Relaxed structures from a DFT study of an As dangling bond (backed by one Al, one Ga and one In) near the interface of Al2O3 on As-terminated In0.5Ga0.5As(001)

They can include metastable forms and reference structures, such as a clean host or a free molecule. Learned potentials proposed many of the starting structures, and made any amorphous part.

A reaction's end (Al58As56Ga24H5In24O82, net moment 1 μB), relaxed in r2SCAN:
249
Lattice="11.849 0 0 0 11.7451 0 -0.5169 -0.4714 31.2563" pbc="T T T"
As 0.888 0.692 0.222
As 7.974 2.055 0.227
As 4.147 4.711 0.237
As 8.119 7.746 0.25
As 10.653 4.84 0.427
H 5.257 5.733 0.426
As 0.677 6.505 0.533
As 3.444 9.322 0.645
As 9.612 9.697 0.629
In 5.785 8.721 1.548
In 11.803 2.739 1.556
Ga 2.634 11.45 1.595
Ga 8.533 0 1.735
In 5.738 2.921 1.674
Ga 2.632 5.711 1.925
Ga 9.002 5.938 1.865
In 11.69 8.616 1.899
As 4.108 1.289 2.991
As 10.09 1.376 3.109
As 7.393 4.405 3.105
As 4.197 7.188 3.19
As 7.261 10.166 3.196
As 1.423 4.094 3.293
As 1.401 10.127 3.314
As 10.134 7.282 3.516
Ga 8.698 2.824 4.569
In 5.661 11.658 4.622
Ga 2.861 2.707 4.663
In 5.728 5.707 4.687
Ga 2.819 8.633 4.676
In 11.594 11.616 4.669
In 11.726 5.632 4.763
Ga 8.654 8.747 4.763
As 1.439 1.281 6.119
As 7.327 1.355 6.064
As 4.183 4.186 6.148
As 10.033 4.218 6.148
As 4.142 10.146 6.133
As 1.465 7.171 6.152
As 7.299 7.216 6.155
As 10.048 10.169 6.194
Ga 8.679 -0.093 7.577
In 5.777 2.764 7.638
In 11.692 2.767 7.578
Ga 2.811 5.686 7.577
Ga 8.689 5.742 7.589
In 11.682 8.645 7.6
In 5.734 8.697 7.63
Ga 2.776 11.574 7.614
As 10.075 1.316 9.038
As 1.43 4.253 9.042
As 4.149 7.162 9.038
As 4.156 1.292 9.086
As 7.348 4.28 9.084
As 10.062 7.19 9.068
As 1.425 10.112 9.084
As 7.351 10.181 9.063
In 11.664 -0.146 10.521
Ga 2.787 2.79 10.509
Ga 8.744 2.797 10.491
In 11.649 5.683 10.515
Ga 2.792 8.599 10.51
Ga 8.715 8.711 10.521
In 5.776 -0.136 10.583
In 5.723 5.737 10.553
As 1.38 1.378 11.968
As 7.396 1.39 12.001
As 4.146 4.228 12.016
As 10.107 4.175 12.008
As 1.393 7.146 11.965
As 7.332 7.238 11.968
As 4.201 10.038 11.951
As 10.094 10.155 12.021
Ga 2.795 -0.176 13.241
Ga 8.699 5.705 13.32
Ga 2.696 5.645 13.442
Ga 8.784 -0.033 13.473
In 5.831 2.853 13.514
In -0.154 8.638 13.456
In -0.176 2.759 13.614
In 5.792 8.664 13.562
As 4.154 1.241 14.697
As 10.034 7.086 14.798
As 1.449 10.235 14.762
As 4.042 7.118 14.854
As 7.464 10.257 14.901
As 7.393 4.426 14.974
As 1.417 4.225 15.11
As 10.11 1.313 15.188
Ga 2.909 8.861 16.195
In 5.638 -0.141 16.314
Ga 2.801 2.471 16.346
Ga 8.861 8.685 16.258
In 5.606 5.756 16.44
Ga 8.675 2.94 16.503
In 11.573 5.771 16.463
In -0.066 11.456 16.593
As 0.857 7.944 17.446
As 6.628 7.94 17.525
As 4.558 3.619 17.626
As 2.149 0.534 17.729
As 6.9 1.837 17.733
As 4.703 9.607 17.801
H 8.273 -0.232 17.91
As 10.712 9.365 17.87
H 7.271 10.292 17.998
As 10.008 4.579 18.255
O 8.106 10.653 18.349
H 1.194 7.651 18.894
Al 3.052 3.956 19.42
O 1.46 4.712 19.748
O 9.819 -0.149 19.841
O 6.899 5.898 19.845
O 0.04 2.087 19.872
Al -0.127 3.863 19.87
Al 1.561 1.091 19.993
Al 8.66 5.748 20.005
Al 6.914 7.845 19.965
Al 7.415 1.832 20.13
Al 8.393 10.688 20.247
O 6.921 9.58 20.331
O 4.556 0.31 20.422
Al 10.42 1.283 20.437
O 2.796 2.456 20.447
O 8.77 7.521 20.442
O 9.07 2.473 20.481
O 3.845 5.155 20.552
O 7.22 0.204 20.822
O 6.019 2.784 20.78
Al 5.719 10.841 20.757
Al 4.443 1.911 20.881
Al 5.489 5.724 20.881
Al 2.167 5.856 21.044
O 5.453 7.485 21.117
O 1.086 -0.047 21.226
O 2.655 7.539 21.409
O 11.188 3.87 21.625
O 8.747 4.994 21.633
O 0.413 6.405 21.585
Al 9.801 8.325 21.726
O -0.309 8.905 21.821
O 9.14 9.985 21.804
Al 4.166 8.315 22.034
Al 9.317 3.358 22.073
O 4.757 10.024 22.077
O 10.45 1.091 22.258
Al 0.653 10.433 22.294
O 6.22 5.114 22.418
Al 1.087 7.889 22.358
Al 6.157 3.316 22.513
O 2.008 4.812 22.534
O 4.32 2.673 22.556
O 7.794 2.548 22.689
Al 0.191 5.043 22.652
Al 7.872 5.914 22.924
Al 9.768 11.241 22.861
Al 2.725 3.318 22.997
O 9.234 7.194 23.024
O 1.927 9.453 23.002
Al 11.382 2.087 23.411
O 1.252 2.485 23.435
O 11.329 10.868 23.642
Al 4.8 10.977 23.617
O 5.889 0.766 23.707
O 4.085 7.722 23.739
O 10.079 3.218 23.762
O 8.502 -0.052 23.975
Al 7.497 1.42 24.013
O 1.247 7.363 24.07
O 3.543 0.518 24.167
O 6.058 3.168 24.34
O -0.343 5.239 24.34
O 7.037 7.048 24.261
O 8.237 4.893 24.394
O 6.16 10.037 24.4
Al 4.641 1.93 24.488
Al 2.573 8.613 24.547
O 3.238 3.313 24.744
Al 8.773 7.574 24.719
Al 5.359 7.194 24.826
O 9.051 9.231 24.899
O 3.773 9.971 24.861
Al 9.919 4.574 25.036
Al 7.792 10.359 24.985
O -0.146 1.443 25.053
Al 6.638 4.633 25.135
Al -0.22 -0.3 25.291
Al 1.466 2.356 25.327
O 5.088 5.496 25.337
Al 0.839 6.177 25.311
Al 2.989 -0.325 25.689
O 7.929 1.66 25.774
O 1.278 10.717 25.837
Al 3.603 4.628 25.912
O 9.646 6.603 25.915
O 2.458 5.894 25.967
Al 5.346 9.872 26.017
O 2.434 1.258 26.339
O 4.954 1.922 26.3
O 0.956 3.635 26.347
O 2.229 8.438 26.311
O 10.282 -0.005 26.444
O 5.324 8.109 26.35
Al 9.589 1.695 26.543
O 9.838 3.52 26.479
O 7.088 10.311 26.62
Al 6.585 2.296 26.758
O 6.804 4.067 26.774
O 0.302 6.719 26.91
O 4.376 11.08 26.915
Al 10.549 7.471 27.232
O 11.116 9.181 27.241
Al 1.099 9.526 27.303
O 3.52 3.823 27.517
Al 2.13 6.979 27.497
Al 3.507 1.995 27.582
Al 10.615 10.776 27.932
Al 1.086 3.615 28.069
Al 5.19 7.602 28.072
Al 7.707 9.965 28.242
O 9.405 1.893 28.333
Al 9.684 3.683 28.314
O 3.82 6.499 28.261
O 8.439 8.385 28.255
O 0.462 11.081 28.331
O 6.92 1.964 28.419
Al 6.745 4.819 28.37
O 6.572 6.557 28.446
O 1.859 2.09 28.675
O 1.754 8.434 28.651
O 9.065 11.052 28.718
Al 4.755 11.172 28.679
O 11.337 4.06 28.761
O 8.45 4.883 28.791
O 1.667 5.264 28.751
O 10.338 6.706 28.842
O 4.684 9.129 28.822
O 4.473 1.294 28.935
Al 3.605 4.871 29.026
O 6.56 11.101 29.045
Al 8.437 6.823 29.104
Al 8.03 0.754 29.185
O 2.965 11.016 29.216
O 5.439 4.054 29.254
Al 1.528 0.406 29.353
Al -0.101 5.695 29.404
Al 3.028 9.254 29.594
Al 5.706 2.309 29.701
H 9.539 9.417 30.461

A reaction's end (Al58As56Ga24H5In24O82, net moment 1 μB), relaxed in r2SCAN:
249
Lattice="11.849 0 0 0 11.7451 0 -0.5169 -0.4714 31.2563" pbc="T T T"
As 0.891 0.691 0.226
As 7.969 2.052 0.218
As 4.151 4.715 0.241
As 8.122 7.748 0.253
As 10.661 4.85 0.434
H 5.26 5.739 0.421
As 0.686 6.514 0.535
As 3.446 9.326 0.649
As 9.615 9.7 0.631
In 5.789 8.727 1.55
In 11.81 2.744 1.555
Ga 2.641 11.456 1.598
Ga 8.536 0.006 1.735
In 5.745 2.927 1.675
Ga 2.639 5.718 1.929
Ga 9.009 5.947 1.873
In 11.696 8.624 1.902
As 4.116 1.296 2.999
As 10.095 1.383 3.11
As 7.4 4.411 3.11
As 4.204 7.195 3.195
As 7.267 10.172 3.201
As 1.429 4.1 3.297
As 1.408 10.135 3.32
As 10.142 7.292 3.525
Ga 8.707 2.831 4.573
In 5.671 11.665 4.63
Ga 2.869 2.717 4.67
In 5.736 5.716 4.692
Ga 2.827 8.641 4.682
In 11.602 11.628 4.672
In 11.735 5.64 4.768
Ga 8.661 8.758 4.772
As 1.447 1.292 6.128
As 7.338 1.365 6.072
As 4.15 10.153 6.142
As 4.191 4.198 6.158
As 10.042 4.226 6.155
As 1.475 7.179 6.161
As 7.304 7.225 6.166
As 10.057 10.185 6.201
Ga 8.693 -0.076 7.59
In 5.788 2.775 7.645
In 11.7 2.779 7.59
Ga 2.821 5.698 7.59
Ga 8.696 5.75 7.596
In 5.736 8.702 7.645
In 11.691 8.658 7.603
Ga 2.788 11.585 7.622
As 4.169 1.303 9.095
As 10.087 1.335 9.063
As 1.44 4.265 9.055
As 7.356 4.289 9.098
As 4.152 7.17 9.065
As 10.071 7.202 9.069
As 1.433 10.122 9.091
As 7.361 10.191 9.067
In -0.163 -0.13 10.535
Ga 2.803 2.802 10.519
Ga 8.754 2.82 10.518
In 11.658 5.702 10.52
Ga 2.79 8.614 10.532
Ga 8.721 8.718 10.522
In 5.795 -0.122 10.589
In 5.733 5.74 10.574
As 1.407 1.387 11.985
As 7.41 1.4 12.022
As 4.156 4.229 12.04
As 10.114 4.219 12.033
As 1.377 7.166 11.995
As 7.349 7.247 11.978
As 4.214 10.056 11.954
As 10.107 10.161 12.02
Ga 2.841 -0.147 13.266
Ga 2.695 5.657 13.446
Ga 8.723 5.756 13.372
Ga 8.805 -0.039 13.474
In 5.827 2.838 13.549
In -0.197 8.634 13.498
In -0.154 2.791 13.601
In 5.798 8.671 13.555
As 1.473 10.229 14.748
As 4.219 1.193 14.773
As 4.054 7.122 14.846
As 9.94 7.194 14.921
As 7.447 10.281 14.901
As 7.405 4.434 14.981
As 1.428 4.236 15.125
As 10.118 1.348 15.174
Ga 2.965 8.893 16.188
In 5.764 -0.166 16.448
Ga 2.862 2.492 16.352
In 5.598 5.74 16.434
In 11.527 5.763 16.438
In 0.092 -0.087 16.503
Ga 8.689 2.962 16.523
Ga 8.567 8.76 16.482
As 0.962 7.874 17.439
As 10.877 9.398 17.541
As 6.497 7.919 17.595
As 6.922 1.864 17.744
As 4.594 3.618 17.657
As 2.24 0.554 17.77
As 4.664 9.629 17.838
H 8.697 11.146 17.87
As 10.016 4.578 18.265
O 8.211 10.408 18.258
H 1.171 7.731 18.932
H 10.859 9.52 19.04
Al 3.059 3.953 19.427
O 9.863 -0.161 19.811
O 1.468 4.713 19.751
O 0.051 2.088 19.86
Al -0.116 3.863 19.874
O 6.906 5.888 19.867
Al 1.566 1.096 20.014
Al 8.665 5.738 20.013
Al 6.91 7.838 19.996
Al 7.423 1.824 20.121
Al 8.382 10.656 20.061
O 6.899 9.557 20.343
O 4.559 0.302 20.434
Al 10.421 1.283 20.411
O 8.79 7.515 20.415
O 2.799 2.458 20.469
O 9.073 2.473 20.465
O 3.848 5.145 20.566
O 7.24 0.182 20.748
Al 5.735 10.832 20.748
O 6.026 2.771 20.785
Al 4.45 1.904 20.89
Al 5.493 5.707 20.897
Al 2.173 5.847 21.057
O 5.455 7.462 21.146
O 1.079 -0.057 21.224
O 2.652 7.535 21.41
O 11.194 3.861 21.621
O 8.758 4.98 21.638
O 0.416 6.391 21.587
Al 9.775 8.33 21.727
O 9.133 9.983 21.728
O -0.319 8.889 21.799
Al 4.165 8.309 22.038
Al 9.325 3.337 22.069
O 4.749 10.017 22.072
O 10.439 1.1 22.233
Al 0.633 10.423 22.286
O 6.226 5.093 22.429
Al 1.078 7.88 22.356
Al 6.164 3.295 22.519
O 2.01 4.803 22.544
O 4.327 2.665 22.564
O 7.801 2.527 22.685
Al 0.193 5.03 22.656
Al 9.735 11.242 22.789
Al 7.873 5.89 22.928
Al 2.724 3.303 22.993
O 9.199 7.196 23.019
O 1.905 9.447 23.003
Al 11.382 2.065 23.401
O 1.251 2.469 23.426
O 11.292 10.863 23.61
Al 4.793 10.968 23.609
O 5.886 0.757 23.699
O 4.071 7.712 23.742
O 10.087 3.202 23.758
O 8.495 -0.073 23.948
Al 7.497 1.401 24.009
O 1.234 7.358 24.07
O 3.539 0.51 24.164
O 6.065 3.157 24.347
O -0.349 5.231 24.341
O 7.021 7.003 24.292
O 8.244 4.87 24.391
O 6.151 10.025 24.393
Al 4.639 1.921 24.486
Al 2.56 8.608 24.546
O 3.229 3.296 24.744
Al 8.756 7.555 24.729
Al 5.338 7.177 24.835
O 9.037 9.21 24.905
O 3.763 9.962 24.855
O -0.146 1.419 25.04
Al 9.921 4.55 25.032
Al 7.787 10.346 24.972
Al 6.633 4.64 25.128
Al -0.244 -0.324 25.265
Al 1.46 2.336 25.322
O 5.068 5.479 25.339
Al 0.827 6.174 25.313
Al 2.978 -0.337 25.682
O 7.926 1.641 25.768
O 1.26 10.701 25.819
Al 3.585 4.613 25.911
O 9.639 6.59 25.92
O 2.444 5.883 25.969
Al 5.34 9.862 26.011
O 2.426 1.24 26.34
O 4.948 1.913 26.298
O 0.947 3.614 26.345
O 2.221 8.429 26.311
O 10.272 -0.019 26.433
O 5.311 8.1 26.353
Al 9.583 1.679 26.54
O 9.834 3.501 26.476
O 7.083 10.302 26.61
Al 6.581 2.294 26.743
O 6.804 4.066 26.767
O 0.293 6.712 26.913
O 4.367 11.066 26.911
Al 10.538 7.463 27.236
O 11.108 9.171 27.239
Al 1.089 9.517 27.298
O 3.508 3.81 27.517
Al 2.12 6.97 27.497
Al 3.501 1.981 27.579
Al 10.609 10.768 27.924
Al 1.079 3.602 28.066
Al 5.181 7.592 28.075
O 8.436 8.373 28.249
Al 7.703 9.954 28.23
O 9.4 1.878 28.33
Al 9.676 3.67 28.308
O 3.81 6.489 28.263
O 0.456 11.074 28.327
O 6.916 1.955 28.405
Al 6.739 4.81 28.366
O 6.564 6.548 28.451
O 1.854 2.079 28.675
O 1.746 8.427 28.651
O 9.06 11.041 28.711
Al 4.749 11.159 28.674
O 11.328 4.047 28.76
O 8.443 4.87 28.791
O 1.658 5.25 28.753
O 10.331 6.696 28.846
O 4.676 9.12 28.826
O 4.468 1.282 28.932
Al 3.596 4.86 29.024
O 6.556 11.09 29.037
Al 8.432 6.812 29.105
Al 8.022 0.742 29.175
O 5.432 4.042 29.248
O 2.959 11.007 29.215
Al 1.523 0.397 29.349
Al -0.11 5.681 29.407
Al 3.02 9.247 29.594
Al 5.703 2.297 29.69
H 9.538 9.422 30.461

A reaction's end (Al58As56Ga24H5In24O82, net moment 1 μB), relaxed in r2SCAN:
249
Lattice="11.849 0 0 0 11.7451 0 -0.5169 -0.4714 31.2563" pbc="T T T"
As 0.893 0.678 0.218
As 8.001 2.033 0.191
As 4.175 4.732 0.249
As 8.131 7.751 0.242
As 10.675 4.861 0.448
H 5.282 5.757 0.433
As 0.701 6.522 0.548
As 3.456 9.324 0.64
As 9.631 9.697 0.615
In -0.025 2.741 1.542
In 5.804 8.733 1.531
In 5.772 2.926 1.647
Ga 2.655 11.456 1.584
Ga 8.555 0.002 1.713
Ga 2.657 5.724 1.929
Ga 9.019 5.953 1.872
In 11.71 8.633 1.894
As 4.138 1.298 2.976
As 10.11 1.379 3.096
As 7.416 4.406 3.097
As 4.222 7.204 3.187
As 7.285 10.172 3.186
As 1.447 4.096 3.285
As 1.425 10.137 3.311
As 10.158 7.299 3.516
Ga 2.892 2.713 4.648
Ga 8.725 2.829 4.556
In 5.689 11.667 4.608
In 11.751 5.639 4.748
In 5.751 5.713 4.672
Ga 2.845 8.645 4.669
In 11.617 11.628 4.655
Ga 8.68 8.762 4.757
As 1.469 1.287 6.106
As 7.357 1.362 6.056
As 4.211 4.193 6.14
As 10.06 4.224 6.137
As 1.492 7.177 6.143
As 7.327 7.219 6.14
As 4.17 10.157 6.125
As 10.078 10.183 6.189
Ga 8.714 -0.078 7.57
In -0.126 2.773 7.56
In 5.807 2.771 7.626
Ga 2.839 5.693 7.565
Ga 8.713 5.745 7.574
In 5.767 8.702 7.609
In 11.715 8.657 7.587
Ga 2.807 11.586 7.602
As 10.116 1.327 9.037
As 1.459 4.257 9.027
As 4.195 7.161 9.022
As 10.085 7.202 9.046
As 7.376 10.193 9.044
As 4.186 1.301 9.077
As 7.382 4.278 9.08
As 1.461 10.122 9.078
In -0.137 -0.128 10.522
Ga 2.818 2.8 10.497
Ga 8.78 2.8 10.492
In 5.752 5.726 10.548
In 11.659 5.68 10.48
Ga 2.85 8.611 10.481
Ga 8.741 8.725 10.491
In 5.81 -0.124 10.569
As 1.444 7.13 11.892
As 7.365 7.248 11.946
As 4.245 10.051 11.946
As 1.431 1.394 11.975
As 7.421 1.397 12.005
As 4.182 4.215 12.02
As 10.13 4.193 12.012
As 10.111 10.169 11.997
Ga 2.878 -0.134 13.252
Ga 8.707 5.724 13.316
In -0.08 8.644 13.341
Ga 2.709 5.639 13.405
Ga 8.815 -0.019 13.472
In 5.853 2.839 13.545
In 5.828 8.652 13.543
In -0.143 2.777 13.606
As 10.171 7.062 14.739
As 1.449 10.261 14.684
As 4.297 1.148 14.77
As 4.026 7.143 14.799
As 7.523 10.221 14.932
As 7.407 4.457 14.991
As 1.471 4.211 15.107
As 10.11 1.356 15.176
Ga 9.313 8.915 16.022
Ga 2.868 8.891 16.122
Ga 2.883 2.437 16.313
In 5.505 5.707 16.385
In -0.016 -0.23 16.507
In 5.83 -0.203 16.505
Ga 8.684 2.974 16.547
In -0.214 5.756 16.492
H 7.274 8.472 16.903
As 0.898 7.962 17.422
As 4.561 3.609 17.65
As 2.163 0.53 17.693
As 6.118 7.912 17.73
As 6.912 1.865 17.779
As 4.432 9.725 17.835
As 10.787 9.424 17.884
H 8.851 11.348 18.123
As 9.978 4.606 18.238
O 8.343 10.644 18.534
H 1.29 7.728 18.865
Al 3.014 3.982 19.41
O 1.421 4.738 19.736
O -0.001 2.1 19.81
O 6.828 5.873 19.848
Al 1.537 1.113 19.932
Al -0.161 3.888 19.857
Al 8.584 5.7 20.022
Al 6.854 7.832 20.056
Al 7.367 1.801 20.18
O 6.787 9.565 20.313
Al 8.312 10.591 20.303
O 4.503 0.325 20.416
O 9.039 2.421 20.433
O 2.756 2.459 20.381
O 8.692 7.471 20.465
Al 10.456 1.332 20.561
O 3.792 5.151 20.57
O 9.892 -0.278 20.656
O 5.968 2.763 20.809
Al 5.658 10.853 20.763
O 7.175 0.178 20.868
Al 4.376 1.92 20.903
Al 5.436 5.698 20.911
O 1.022 -0.015 21.149
Al 2.117 5.847 21.077
O 5.406 7.454 21.17
O 2.612 7.538 21.417
O 11.151 3.92 21.587
O 8.681 4.921 21.625
O 0.377 6.425 21.6
Al 9.724 8.268 21.785
O 11.46 8.915 21.81
O 8.874 9.781 21.94
Al 4.118 8.32 22.045
Al 9.329 3.291 22.092
O 4.691 10.035 22.076
Al 0.591 10.467 22.227
Al 1.034 7.923 22.349
O 10.378 1.408 22.358
O 6.173 5.089 22.431
Al 6.12 3.294 22.536
O 1.923 4.769 22.546
Al 9.701 11.295 22.536
O 4.231 2.678 22.567
O 7.77 2.537 22.691
Al 0.106 5.074 22.669
Al 7.833 5.863 22.928
O 1.867 9.496 22.962
Al 2.656 3.311 23.093
O 9.248 7.078 23.054
O 11.256 11.012 23.489
Al 11.304 2.207 23.584
O 1.2 2.439 23.584
Al 4.779 10.99 23.61
O 5.866 0.783 23.689
O 4.035 7.732 23.745
O 10.056 3.404 23.805
O 8.523 -0.089 23.851
Al 7.514 1.353 23.971
O 1.217 7.421 24.066
O 3.523 0.532 24.18
O 6.994 7.085 24.209
O 5.992 3.184 24.344
O 8.16 4.924 24.441
O -0.34 5.298 24.377
O 6.156 10.051 24.366
Al 4.623 1.932 24.511
Al 2.534 8.657 24.526
Al 8.73 7.524 24.719
O 3.218 3.318 24.804
Al 5.332 7.212 24.813
O 3.754 9.982 24.839
O 9.061 9.158 24.948
Al 7.834 10.327 24.896
Al 9.872 4.709 25.107
Al -0.334 -0.326 25.198
O -0.344 1.502 25.216
Al 6.579 4.622 25.156
Al 0.822 6.249 25.316
Al 1.421 2.337 25.436
O 5.058 5.524 25.363
Al 2.96 -0.334 25.677
O 7.97 1.658 25.71
O 1.203 10.733 25.75
Al 3.578 4.65 25.945
O 9.618 6.547 25.928
O 2.424 5.911 25.982
Al 5.375 9.887 25.993
O 4.967 1.896 26.312
O 5.322 8.125 26.343
O 2.204 8.469 26.297
O 10.197 -0.109 26.389
O 2.418 1.228 26.385
Al 9.692 1.697 26.443
O 0.935 3.621 26.43
O 9.82 3.563 26.483
O 7.122 10.314 26.558
Al 6.623 2.264 26.719
O 6.776 4.042 26.78
O 0.275 6.746 26.925
O 4.37 11.058 26.9
Al 10.497 7.482 27.257
O 11.111 9.17 27.256
Al 1.071 9.542 27.279
O 3.53 3.822 27.536
Al 2.105 7.006 27.498
Al 3.529 1.99 27.596
Al 10.613 10.775 27.897
Al 1.07 3.597 28.141
Al 5.177 7.595 28.059
O 8.476 8.336 28.182
Al 7.738 9.934 28.172
O 9.455 1.846 28.26
Al 9.675 3.652 28.291
O 3.798 6.5 28.258
O 0.464 11.103 28.291
O 6.958 1.937 28.385
Al 6.735 4.798 28.371
O 6.559 6.542 28.443
O 1.743 8.453 28.642
O 1.883 2.087 28.716
O 9.083 11.004 28.723
Al 4.767 11.145 28.659
O 11.313 4.033 28.809
O 8.439 4.854 28.796
O 1.651 5.245 28.794
O 4.677 9.117 28.824
O 4.5 1.269 28.933
O 10.324 6.683 28.859
Al 3.586 4.874 29.038
O 6.58 11.061 28.991
Al 8.068 0.722 29.128
Al 8.43 6.794 29.093
O 2.969 11.013 29.209
Al 1.534 0.396 29.344
O 5.452 4.022 29.272
Al -0.125 5.676 29.43
Al 3.022 9.255 29.584
Al 5.747 2.277 29.671
H 9.554 9.415 30.446
